Relaxed structures from a DFT study of an O vacancy near the interface of SiO2 on Si(001) under 1.5% biaxial tension

They can include metastable forms and reference structures, such as a clean host or a free molecule. Learned potentials proposed many of the starting structures, and made any amorphous part.

A periodic cell (H6O68Si133, charge +2), relaxed in HSE06:
207
Lattice="11.0519 0 0 0 11.0519 0 0.5807 0.1501 29.684" pbc="T T T"
O 2.866 8.318 0.183
O 8.453 2.745 0.285
Si 1.714 7.211 0.627
Si 3.993 9.448 0.645
Si 1.324 1.298 0.741
Si 4.488 4.186 0.656
Si 9.303 9.249 0.746
Si 7.367 1.6 0.785
Si 7.594 7.504 0.788
Si 9.568 3.822 0.866
Si 2.896 5.514 1.859
Si 5.676 8.336 1.934
Si 2.868 0.014 1.98
Si 8.449 5.6 1.973
Si 0.102 8.324 1.96
Si 5.764 2.809 2.054
Si 8.43 11.012 2.08
Si 0.06 2.661 2.173
Si 4.291 1.401 3.305
Si 1.522 4.157 3.299
Si 4.304 6.88 3.255
Si 1.474 9.698 3.336
Si 7.082 4.227 3.382
Si 9.865 6.89 3.353
Si 6.952 9.717 3.379
Si 9.782 1.288 3.49
Si 2.899 2.777 4.648
Si 2.896 8.275 4.607
Si 8.402 8.289 4.641
Si 5.617 0.04 4.723
Si 8.418 2.776 4.715
Si 0.167 5.518 4.699
Si 5.643 5.549 4.69
Si 0.14 11.008 4.774
Si 1.52 1.394 6.025
Si 9.822 4.136 6.037
Si 4.266 4.154 6.015
Si 1.538 6.918 6.016
Si 7.032 6.926 6.02
Si 9.766 9.637 6.045
Si 4.236 9.665 6.007
Si 7.016 1.412 6.051
Si 8.411 5.521 7.348
Si 5.635 2.786 7.374
Si 11.186 2.751 7.381
Si 2.895 5.529 7.369
Si 5.636 8.302 7.355
Si 11.17 8.275 7.359
Si 2.872 11.051 7.361
Si 8.402 11.054 7.37
Si 4.252 1.39 8.688
Si 9.785 1.376 8.725
Si 1.518 4.13 8.709
Si 7.024 4.155 8.714
Si 4.266 6.918 8.717
Si 9.801 6.882 8.689
Si 1.473 9.685 8.706
Si 7.006 9.683 8.707
Si 11.175 5.495 10.026
Si 2.851 8.303 10.034
Si 8.398 8.26 9.998
Si 5.615 11.082 10.029
Si 2.898 2.759 10.063
Si 8.392 2.761 10.056
Si 5.644 5.531 10.063
Si 11.163 11.059 10.087
Si 1.532 1.396 11.434
Si 6.968 1.406 11.394
Si 4.277 4.133 11.422
Si 9.794 4.141 11.383
Si 1.498 6.868 11.363
Si 7.04 6.905 11.388
Si 9.75 9.626 11.351
Si 4.215 9.719 11.353
Si 5.609 8.331 12.617
Si 8.322 10.996 12.637
Si 11.172 2.795 12.748
Si 8.407 5.485 12.741
Si 11.111 8.193 12.666
Si 5.635 2.792 12.827
Si 2.909 5.546 12.751
Si 2.882 11.056 12.803
Si 9.738 1.304 13.888
Si 4.349 6.964 14.025
Si 1.446 9.533 13.963
Si 6.899 9.682 14.013
Si 1.547 4.176 14.126
Si 9.725 6.89 14.1
Si 4.254 1.414 14.199
Si 7.077 4.163 14.179
Si 11.024 10.862 15.163
Si 2.889 8.268 15.337
Si 8.234 8.273 15.323
Si 8.495 2.633 15.361
Si 5.849 5.794 15.447
Si 3.059 2.999 15.548
Si 5.655 11.055 15.499
Si 11.083 5.606 15.632
O 1.014 0.749 16.01
Si 9.482 9.756 16.525
Si 10.247 3.587 16.613
Si 4.329 4.591 16.628
Si 4.09 9.734 16.696
Si 7.431 1.041 16.763
Si 2.008 6.624 16.785
Si 0.85 1.965 17.047
O 2.351 2.575 17.01
Si 6.992 7.191 17.034
O 8.518 10.919 17.225
O 3.152 5.586 17.258
H 3.178 10.626 17.463
O 10.183 8.681 17.617
Si 10.662 7.131 17.702
O 5.127 3.834 17.825
H 9.851 3.853 18.012
O 6.946 1.893 18.079
O 1.181 7.125 18.138
Si 5.494 8.643 18.163
O 0.449 1.238 18.457
Si 6.42 3.324 18.631
O 7.614 4.427 18.606
O 9.68 6.257 18.628
Si 8.065 5.974 18.856
O 6.087 9.959 18.979
O 4.912 7.65 19.34
Si 11.174 1.487 19.992
O 5.928 3.132 20.142
O 9.598 1.267 20.321
O 0.714 2.887 20.443
O 7.88 6.274 20.452
Si 5.847 10.536 20.474
O 4.887 0.771 20.606
O 3.344 2.892 20.807
O 0.905 0.271 20.869
Si 4.776 7.81 20.949
Si 4.842 2.34 21.028
O 7.322 10.958 20.995
O 1.876 5.12 21.086
Si 1.933 3.506 21.323
O 3.239 7.463 21.331
O 5.177 9.338 21.338
Si 8.774 0.368 21.393
O 9.73 10.05 21.578
Si 11.282 10.209 21.733
O 5.731 6.798 21.75
Si 7.2 6.151 21.933
Si 2.526 6.219 22.075
O 7.102 4.61 22.438
O 5.338 2.574 22.546
O 1.024 9.333 22.724
O 8.828 1.082 22.81
O 1.583 3.035 22.82
O 3.62 5.387 22.901
O 1.417 6.81 23.094
O 7.979 7.014 23.063
Si 6.312 3.555 23.399
H 2.03 3.413 23.585
Si 0.76 8.075 23.816
O 10.243 7.882 23.94
Si 8.214 1.271 24.307
O 7.303 2.603 24.252
O 5.425 4.409 24.439
Si 4.032 5.21 24.447
Si 8.798 7.335 24.428
O 7.374 10.974 24.671
O 2.808 4.325 25.048
O 4.182 6.668 25.102
O 9.508 1.515 25.237
O 1.422 8.53 25.178
O 8.974 5.959 25.264
O 8.159 8.535 25.32
O 5.641 8.901 25.464
H 2.864 10.585 25.456
Si 7.057 9.694 25.652
O 0.847 2.734 25.871
Si 4.73 7.749 26.185
Si 2.262 9.482 26.216
Si 2.117 3.625 26.345
Si 10.399 2.286 26.356
O 9.61 3.679 26.674
Si 9.195 5.258 26.721
O 3.441 8.521 26.808
O 3.256 2.7 27.008
O 5.48 4.175 27.138
O 7.047 10.35 27.135
O 1.676 4.809 27.329
O 5.59 6.874 27.25
O 1.234 10.103 27.295
O 10.406 6.087 27.431
O 10.616 1.174 27.523
O 5.466 1.462 27.48
O 7.795 5.394 27.508
Si 4.699 2.867 27.723
Si 6.212 5.473 27.81
Si 6.266 0.241 28.212
Si 0.638 5.579 28.297
Si 11.271 10.925 28.273
O 10.158 9.896 28.857
O 1.467 6.775 29
H 7.891 7.402 29.039
O 5.226 10.343 29.013
O 7.346 0.952 29.171
O 4.495 3.201 29.291
O 11.103 4.507 29.338
H 2.48 2.352 29.426
O 5.95 5.385 29.409
O 1.004 0.364 29.585

A periodic cell (H6O68Si133, charge +1, net moment 1 μB), relaxed in HSE06:
207
Lattice="11.0519 0 0 0 11.0519 0 0.5807 0.1501 29.684" pbc="T T T"
O 2.873 8.304 0.179
O 8.456 2.74 0.286
Si 4.493 4.177 0.642
Si 1.714 7.2 0.61
Si 3.997 9.434 0.635
Si 1.346 1.246 0.676
Si 9.335 9.248 0.716
Si 7.369 1.593 0.769
Si 7.619 7.497 0.77
Si 9.588 3.802 0.856
Si 2.9 5.5 1.857
Si 5.696 8.323 1.925
Si 8.472 5.595 1.971
Si 0.119 8.327 1.965
Si 2.88 11.058 1.98
Si 0.078 2.606 2.142
Si 5.778 2.813 2.058
Si 8.447 11.003 2.07
Si 4.314 6.875 3.244
Si 4.306 1.401 3.3
Si 1.527 4.13 3.275
Si 1.49 9.701 3.337
Si 7.099 4.231 3.379
Si 9.882 6.891 3.352
Si 6.97 9.711 3.369
Si 9.79 1.282 3.483
Si 2.92 8.278 4.617
Si 5.641 0.043 4.723
Si 2.917 2.78 4.656
Si 8.438 2.782 4.724
Si 0.191 5.507 4.692
Si 5.663 5.559 4.7
Si 8.426 8.294 4.655
Si 0.158 11.011 4.788
Si 1.533 1.408 6.034
Si 4.282 4.169 6.02
Si 9.841 4.15 6.04
Si 1.556 6.917 6.011
Si 7.048 6.941 6.03
Si 4.258 9.678 6.01
Si 7.033 1.423 6.052
Si 9.785 9.651 6.06
Si 0.156 2.773 7.404
Si 5.663 2.803 7.389
Si 2.921 5.55 7.392
Si 8.441 5.539 7.364
Si 0.15 8.278 7.372
Si 5.659 8.325 7.378
Si 2.898 11.065 7.376
Si 8.422 11.077 7.394
Si 4.268 1.423 8.697
Si 9.802 1.408 8.747
Si 1.532 4.167 8.728
Si 7.053 4.184 8.724
Si 4.289 6.95 8.741
Si 9.815 6.914 8.71
Si 1.5 9.695 8.713
Si 7.02 9.718 8.729
Si 8.419 8.302 10.03
Si 5.632 0.07 10.062
Si 2.925 2.795 10.078
Si 8.419 2.804 10.098
Si 11.198 5.539 10.065
Si 5.688 5.565 10.082
Si 2.888 8.338 10.081
Si 11.192 11.07 10.085
Si 1.541 1.416 11.409
Si 6.974 1.459 11.426
Si 4.306 4.191 11.425
Si 9.813 4.197 11.431
Si 1.519 6.917 11.405
Si 7.059 6.958 11.425
Si 9.774 9.673 11.378
Si 4.243 9.775 11.411
Si 11.233 2.808 12.729
Si 11.134 8.256 12.716
Si 5.645 8.384 12.69
Si 8.338 11.046 12.667
Si 2.891 0.078 12.838
Si 2.949 5.579 12.766
Si 8.445 5.582 12.804
Si 5.643 2.853 12.86
Si 9.74 1.394 13.883
Si 1.452 9.627 14.01
Si 1.571 4.194 14.097
Si 4.316 7.049 14.075
Si 6.974 9.719 14.091
Si 7.057 4.269 14.197
Si 9.806 6.948 14.196
Si 4.253 1.493 14.254
Si 11.023 10.981 15.202
Si 8.518 2.77 15.337
Si 2.844 8.343 15.415
Si 11.27 5.546 15.472
Si 5.818 5.883 15.495
Si 8.359 8.369 15.463
Si 5.666 11.117 15.51
Si 3.066 3.092 15.62
O 1.025 0.959 15.918
Si 10.256 3.753 16.595
Si 7.388 1.231 16.709
Si 4.242 4.774 16.729
Si 4.117 9.795 16.733
Si 9.504 9.971 16.687
Si 1.791 6.734 16.823
Si 0.801 2.093 17.053
O 2.318 2.686 17.069
Si 7.031 7.251 17.061
O 8.457 11.134 17.211
O 3.029 5.752 17.287
H 3.224 10.718 17.49
O 6.865 2.138 17.956
O 5.099 4.143 17.96
H 9.828 4.131 17.957
O 10.144 9.183 17.966
O 1.06 7.387 18.139
Si 5.499 8.645 18.199
O 11.321 1.311 18.356
Si 6.414 3.523 18.664
O 7.65 4.59 18.701
O 9.68 6.674 18.826
Si 8.12 6.153 18.945
Si 10.744 7.94 18.85
O 6.141 9.897 19.057
O 4.882 7.61 19.324
Si 11.101 1.133 19.944
O 5.94 3.142 20.141
O 9.514 1.074 20.324
O 0.664 10.734 20.359
O 4.86 0.738 20.527
O 7.828 6.401 20.53
Si 5.793 10.477 20.537
O 0.759 2.414 20.602
O 3.359 2.836 20.763
Si 11.017 9.321 20.818
Si 4.666 7.735 20.933
Si 4.853 2.293 20.977
O 1.734 4.856 21.189
O 3.16 7.216 21.243
O 9.475 9.674 21.239
O 7.192 10.927 21.19
O 4.986 9.289 21.315
Si 1.913 3.229 21.38
Si 8.773 11.128 21.381
O 5.657 6.803 21.798
Si 7.133 6.18 21.979
Si 2.471 6.002 22.075
O 0.735 8.863 22.162
O 7.072 4.613 22.41
O 5.357 2.494 22.499
O 8.989 0.709 22.845
O 1.738 2.765 22.911
O 3.645 5.207 22.852
O 7.893 7.004 23.15
O 1.46 6.621 23.177
Si 6.356 3.466 23.32
Si 0.72 8.017 23.537
H 2.171 3.256 23.613
O 10.265 7.729 23.995
O 7.428 2.503 24.053
Si 8.296 1.145 24.228
O 5.467 4.251 24.428
Si 4.096 5.097 24.388
Si 8.799 7.289 24.459
O 1.463 8.784 24.746
O 7.369 10.942 24.722
O 4.303 6.575 24.989
O 2.867 4.283 25.078
O 9.518 1.484 25.235
O 8.92 5.896 25.295
O 8.185 8.493 25.382
O 5.648 8.871 25.466
H 2.957 10.673 25.481
Si 7.071 9.649 25.665
O 0.837 2.747 25.886
Si 2.236 9.498 25.98
Si 4.702 7.696 26.086
Si 10.394 2.26 26.339
Si 2.121 3.616 26.345
O 3.331 8.423 26.584
O 9.586 3.635 26.716
Si 9.161 5.212 26.738
O 3.223 2.677 27.064
O 5.448 4.16 27.143
O 1.17 10.017 27.113
O 5.516 6.857 27.237
O 7.042 10.296 27.166
O 1.682 4.819 27.322
O 10.637 1.149 27.515
O 5.467 1.445 27.475
O 7.761 5.371 27.54
O 10.368 6.048 27.465
Si 4.687 2.843 27.722
Si 6.171 5.472 27.79
Si 6.265 0.222 28.196
Si 11.322 10.869 28.164
Si 0.631 5.564 28.284
O 10.213 9.877 28.84
O 1.446 6.767 29.008
H 7.908 7.385 29.026
O 5.213 10.347 29.02
O 7.337 0.937 29.176
O 4.525 3.163 29.307
O 1.15 0.284 29.443
H 2.504 2.372 29.439
O 11.14 4.487 29.353
O 5.914 5.398 29.4

A periodic cell (H6O68Si133), relaxed in HSE06:
207
Lattice="11.0519 0 0 0 11.0519 0 0.5807 0.1501 29.684" pbc="T T T"
O 2.862 8.302 0.177
O 8.44 2.743 0.281
Si 1.704 7.2 0.625
Si 3.985 9.434 0.648
Si 1.336 1.253 0.695
Si 4.481 4.179 0.661
Si 9.327 9.251 0.734
Si 7.357 1.596 0.782
Si 7.609 7.503 0.784
Si 9.572 3.803 0.864
Si 2.887 5.502 1.861
Si 5.682 8.328 1.93
Si 8.463 5.597 1.972
Si 0.111 8.325 1.97
Si 2.869 11.057 1.985
Si 0.056 2.609 2.147
Si 5.769 2.815 2.062
Si 8.434 11.009 2.072
Si 4.293 1.403 3.31
Si 1.513 4.129 3.283
Si 4.304 6.875 3.256
Si 7.09 4.233 3.389
Si 9.871 6.891 3.36
Si 1.478 9.702 3.351
Si 6.958 9.714 3.377
Si 9.777 1.28 3.498
Si 2.907 8.28 4.616
Si 5.629 0.045 4.723
Si 2.903 2.782 4.656
Si 8.427 2.784 4.723
Si 0.178 5.509 4.694
Si 5.65 5.559 4.699
Si 8.412 8.296 4.652
Si 0.144 11.015 4.788
Si 1.525 1.406 6.041
Si 9.832 4.147 6.047
Si 4.272 4.166 6.027
Si 1.547 6.916 6.017
Si 7.04 6.939 6.034
Si 4.248 9.676 6.015
Si 7.024 1.424 6.057
Si 9.775 9.648 6.064
Si 0.146 2.773 7.4
Si 5.65 2.804 7.385
Si 8.429 5.54 7.36
Si 2.909 5.55 7.388
Si 5.649 8.324 7.373
Si 11.187 8.278 7.368
Si 2.886 11.066 7.372
Si 8.412 11.077 7.388
Si 4.263 1.416 8.7
Si 9.796 1.402 8.748
Si 1.526 4.162 8.73
Si 7.047 4.178 8.725
Si 4.283 6.944 8.742
Si 9.81 6.908 8.711
Si 1.494 9.689 8.713
Si 7.014 9.713 8.73
Si 8.412 8.299 10.024
Si 5.624 0.066 10.055
Si 2.916 2.791 10.071
Si 8.411 2.8 10.091
Si 11.189 5.535 10.059
Si 5.68 5.561 10.076
Si 2.879 8.335 10.074
Si 11.184 11.066 10.079
Si 1.538 1.407 11.408
Si 6.973 1.446 11.423
Si 4.303 4.181 11.423
Si 9.812 4.187 11.429
Si 1.517 6.909 11.403
Si 7.056 6.949 11.423
Si 9.771 9.664 11.376
Si 4.24 9.765 11.408
Si 11.227 2.801 12.721
Si 11.131 8.249 12.71
Si 5.64 8.377 12.683
Si 8.336 11.038 12.661
Si 2.886 0.07 12.831
Si 2.946 5.571 12.759
Si 8.44 5.574 12.796
Si 5.639 2.844 12.851
Si 9.745 1.379 13.882
Si 1.451 9.615 14.008
Si 1.571 4.182 14.093
Si 4.317 7.038 14.07
Si 6.973 9.708 14.086
Si 4.252 1.482 14.249
Si 7.057 4.256 14.19
Si 9.804 6.937 14.191
Si 11.023 10.968 15.2
Si 8.515 2.758 15.329
Si 2.842 8.331 15.409
Si 11.268 5.536 15.465
Si 5.815 5.869 15.489
Si 8.356 8.357 15.458
Si 5.666 11.108 15.504
Si 3.064 3.082 15.614
O 1.023 0.936 15.935
Si 10.254 3.742 16.586
Si 7.388 1.221 16.702
Si 4.239 4.762 16.721
Si 4.115 9.784 16.726
Si 9.5 9.959 16.678
Si 1.789 6.722 16.816
Si 0.798 2.086 17.05
O 2.316 2.677 17.067
Si 7.027 7.239 17.056
O 8.456 11.124 17.212
O 3.026 5.74 17.288
H 3.227 10.704 17.493
H 9.826 4.119 17.95
O 6.865 2.127 17.955
O 5.094 4.132 17.96
O 10.137 9.174 17.967
O 1.056 7.374 18.137
Si 5.495 8.633 18.192
O 11.323 1.32 18.368
Si 6.41 3.511 18.658
O 7.646 4.579 18.708
O 9.676 6.664 18.832
Si 10.74 7.929 18.842
Si 8.112 6.145 18.941
O 6.137 9.883 19.06
O 4.874 7.604 19.323
Si 11.095 1.128 19.948
O 5.936 3.129 20.138
O 9.508 1.068 20.327
O 0.656 10.727 20.361
O 4.853 0.727 20.531
O 7.822 6.394 20.53
Si 5.787 10.466 20.535
O 0.75 2.402 20.628
O 3.353 2.828 20.761
Si 11.009 9.311 20.812
Si 4.659 7.727 20.93
Si 4.848 2.285 20.973
O 1.728 4.846 21.199
O 3.152 7.209 21.246
O 9.468 9.666 21.238
O 7.185 10.918 21.192
O 4.979 9.281 21.318
Si 1.911 3.219 21.39
Si 8.766 11.12 21.382
O 5.648 6.795 21.797
Si 7.126 6.175 21.978
Si 2.463 5.997 22.081
O 0.726 8.858 22.161
O 7.065 4.607 22.41
O 5.346 2.491 22.497
O 8.98 0.701 22.846
O 1.753 2.756 22.923
O 3.637 5.205 22.859
O 1.449 6.618 23.179
O 7.88 6.999 23.152
Si 6.347 3.462 23.319
Si 0.708 8.014 23.538
H 2.178 3.254 23.626
O 7.417 2.496 24.049
O 10.251 7.727 23.99
Si 8.289 1.14 24.23
O 5.459 4.245 24.428
Si 4.088 5.093 24.396
Si 8.786 7.287 24.463
O 1.45 8.78 24.747
O 7.363 10.938 24.724
O 4.297 6.573 24.992
O 2.858 4.281 25.084
O 9.513 1.488 25.23
O 8.912 5.895 25.297
O 8.174 8.492 25.384
O 5.638 8.869 25.47
H 2.944 10.666 25.478
Si 7.06 9.649 25.674
O 0.827 2.749 25.892
Si 2.221 9.496 25.985
Si 4.693 7.694 26.093
Si 10.384 2.259 26.345
Si 2.111 3.618 26.356
O 3.319 8.42 26.582
O 9.572 3.634 26.713
Si 9.152 5.211 26.744
O 3.214 2.678 27.069
O 5.437 4.16 27.144
O 1.156 10.018 27.112
O 5.507 6.855 27.239
O 7.029 10.3 27.17
O 1.671 4.825 27.323
O 10.623 1.143 27.511
O 5.455 1.445 27.478
O 7.749 5.371 27.538
O 10.36 6.047 27.464
Si 4.678 2.844 27.734
Si 6.16 5.47 27.801
Si 6.251 0.223 28.21
Si 11.314 10.87 28.175
Si 0.621 5.564 28.297
O 10.209 9.879 28.851
O 1.434 6.766 29.015
H 7.901 7.396 29.038
O 5.199 10.345 29.022
O 7.324 0.941 29.18
O 4.518 3.167 29.313
O 11.124 4.478 29.348
O 1.153 0.298 29.434
O 5.903 5.396 29.406
H 2.496 2.385 29.464

A periodic cell (H6O68Si133, charge +1, net moment 1 μB), relaxed in HSE06:
207
Lattice="11.0519 0 0 0 11.0519 0 0.5807 0.1501 29.684" pbc="T T T"
O 2.879 8.301 0.18
O 8.464 2.729 0.285
Si 1.725 7.197 0.632
Si 4.003 9.432 0.649
Si 1.334 1.278 0.735
Si 4.494 4.178 0.656
Si 9.315 9.234 0.746
Si 7.375 1.587 0.787
Si 7.608 7.487 0.789
Si 9.578 3.804 0.873
Si 2.908 5.499 1.863
Si 5.691 8.319 1.934
Si 8.462 5.584 1.977
Si 0.114 8.31 1.962
Si 2.876 11.048 1.981
Si 5.773 2.797 2.052
Si 8.442 10.997 2.079
Si 0.075 2.64 2.171
Si 4.305 1.383 3.305
Si 1.539 4.133 3.297
Si 4.321 6.862 3.258
Si 1.489 9.68 3.341
Si 7.096 4.209 3.385
Si 9.882 6.871 3.356
Si 6.971 9.697 3.381
Si 9.799 1.267 3.491
Si 2.915 8.256 4.609
Si 8.422 8.27 4.647
Si 2.917 2.758 4.652
Si 8.436 2.757 4.714
Si 0.188 5.494 4.695
Si 5.66 5.532 4.695
Si 5.635 11.073 4.72
Si 0.156 10.989 4.78
Si 1.54 1.374 6.031
Si 7.036 1.391 6.048
Si 4.287 4.133 6.021
Si 9.845 4.115 6.035
Si 1.56 6.89 6.012
Si 7.054 6.906 6.025
Si 4.259 9.645 6.007
Si 9.789 9.616 6.054
Si 8.439 5.499 7.348
Si 0.155 2.732 7.385
Si 5.66 2.763 7.375
Si 2.917 5.51 7.375
Si 0.145 8.241 7.357
Si 5.658 8.285 7.36
Si 2.896 11.026 7.362
Si 8.42 11.036 7.374
Si 4.277 1.368 8.688
Si 9.81 1.353 8.729
Si 1.539 4.113 8.714
Si 7.06 4.13 8.709
Si 4.295 6.897 8.723
Si 9.824 6.861 8.696
Si 1.506 9.641 8.698
Si 7.026 9.667 8.715
Si 11.197 5.478 10.04
Si 8.421 8.245 10.004
Si 5.636 11.066 10.043
Si 2.924 2.735 10.055
Si 8.421 2.741 10.068
Si 5.688 5.508 10.053
Si 2.89 8.28 10.053
Si 11.191 11.007 10.058
Si 1.547 1.337 11.383
Si 6.995 1.385 11.409
Si 4.318 4.119 11.397
Si 9.823 4.117 11.403
Si 1.528 6.848 11.376
Si 7.069 6.886 11.393
Si 9.778 9.605 11.357
Si 4.253 9.701 11.388
Si 11.222 2.712 12.694
Si 2.95 5.499 12.724
Si 11.133 8.178 12.68
Si 5.661 8.311 12.653
Si 8.348 10.97 12.655
Si 5.659 2.784 12.826
Si 8.448 5.501 12.76
Si 2.891 11.05 12.806
Si 9.751 1.299 13.894
Si 1.576 4.084 14.035
Si 4.337 6.959 14.018
Si 1.447 9.54 13.98
Si 6.989 9.628 14.074
Si 4.278 1.403 14.204
Si 7.082 4.186 14.175
Si 9.812 6.851 14.153
Si 11.026 10.874 15.208
Si 8.514 2.674 15.345
Si 2.864 8.248 15.341
Si 11.272 5.439 15.409
Si 3.088 3.002 15.533
Si 5.829 5.805 15.454
Si 8.39 8.267 15.455
Si 5.678 11.032 15.478
O 1.043 0.804 15.973
Si 10.278 3.643 16.577
Si 7.38 1.129 16.723
Si 4.262 4.664 16.651
Si 1.849 6.597 16.695
Si 4.085 9.728 16.669
Si 9.496 9.884 16.698
Si 0.858 2.008 17.023
O 2.366 2.603 17.008
Si 6.983 7.2 17.036
O 3.066 5.645 17.247
O 8.469 11.051 17.255
H 3.188 10.647 17.425
Si 10.448 7.439 17.759
O 5.059 3.979 17.901
O 6.841 1.987 18.015
H 9.878 3.995 17.958
O 1.004 7.22 17.986
O 10.102 9.036 18.016
Si 5.477 8.649 18.154
O 0.436 1.257 18.423
Si 6.369 3.405 18.631
O 7.601 4.466 18.64
O 9.613 6.425 18.728
Si 8.023 6.029 18.883
O 6.069 9.964 18.981
O 4.912 7.657 19.353
Si 11.15 1.481 19.954
O 5.912 3.149 20.151
O 9.576 1.266 20.302
O 0.689 2.871 20.441
O 7.798 6.302 20.484
Si 5.817 10.547 20.464
O 4.857 0.783 20.592
O 0.876 0.25 20.819
O 3.321 2.897 20.808
Si 4.822 2.349 21.017
Si 4.749 7.826 20.953
O 7.286 10.979 21.003
O 1.847 5.115 21.077
Si 1.904 3.501 21.312
O 3.208 7.465 21.323
O 5.137 9.359 21.34
Si 8.747 0.377 21.376
O 9.69 10.051 21.568
Si 11.247 10.184 21.67
O 5.681 6.832 21.81
Si 7.146 6.169 21.96
Si 2.502 6.215 22.059
O 5.314 2.565 22.544
O 7.058 4.625 22.463
O 0.992 9.309 22.662
O 8.81 1.091 22.797
O 1.553 3.039 22.814
O 3.595 5.381 22.891
O 1.396 6.797 23.09
O 7.946 7.017 23.093
Si 6.28 3.546 23.4
H 2.004 3.423 23.573
Si 0.745 8.079 23.783
O 10.23 7.888 23.939
Si 8.201 1.271 24.293
O 7.278 2.596 24.251
O 5.385 4.385 24.449
Si 4.006 5.206 24.435
Si 8.79 7.336 24.436
O 7.371 10.968 24.666
O 2.777 4.332 25.043
O 4.172 6.664 25.091
O 1.426 8.562 25.128
O 9.492 1.52 25.229
O 8.985 5.96 25.271
O 8.159 8.532 25.341
O 5.638 8.896 25.462
H 2.878 10.6 25.459
Si 7.053 9.692 25.651
O 0.839 2.722 25.877
Si 4.722 7.743 26.173
Si 2.259 9.488 26.191
Si 2.108 3.619 26.341
Si 10.387 2.278 26.353
O 9.606 3.674 26.678
Si 9.196 5.255 26.726
O 3.428 8.515 26.788
O 3.258 2.7 26.995
O 5.486 4.166 27.136
O 7.043 10.35 27.132
O 5.577 6.866 27.242
O 1.673 4.799 27.332
O 1.222 10.097 27.269
O 10.405 6.079 27.445
O 10.6 1.159 27.515
O 5.46 1.454 27.484
O 7.791 5.396 27.504
Si 4.697 2.863 27.72
Si 6.208 5.469 27.806
Si 6.265 0.236 28.214
Si 0.64 5.568 28.306
Si 11.268 10.914 28.262
O 10.164 9.88 28.853
O 1.474 6.761 29.005
H 7.908 7.387 29.039
O 5.23 10.332 29.014
O 7.349 0.946 29.169
O 4.492 3.201 29.286
O 11.111 4.491 29.342
H 2.494 2.331 29.422
O 5.949 5.381 29.405
O 1.014 0.353 29.564
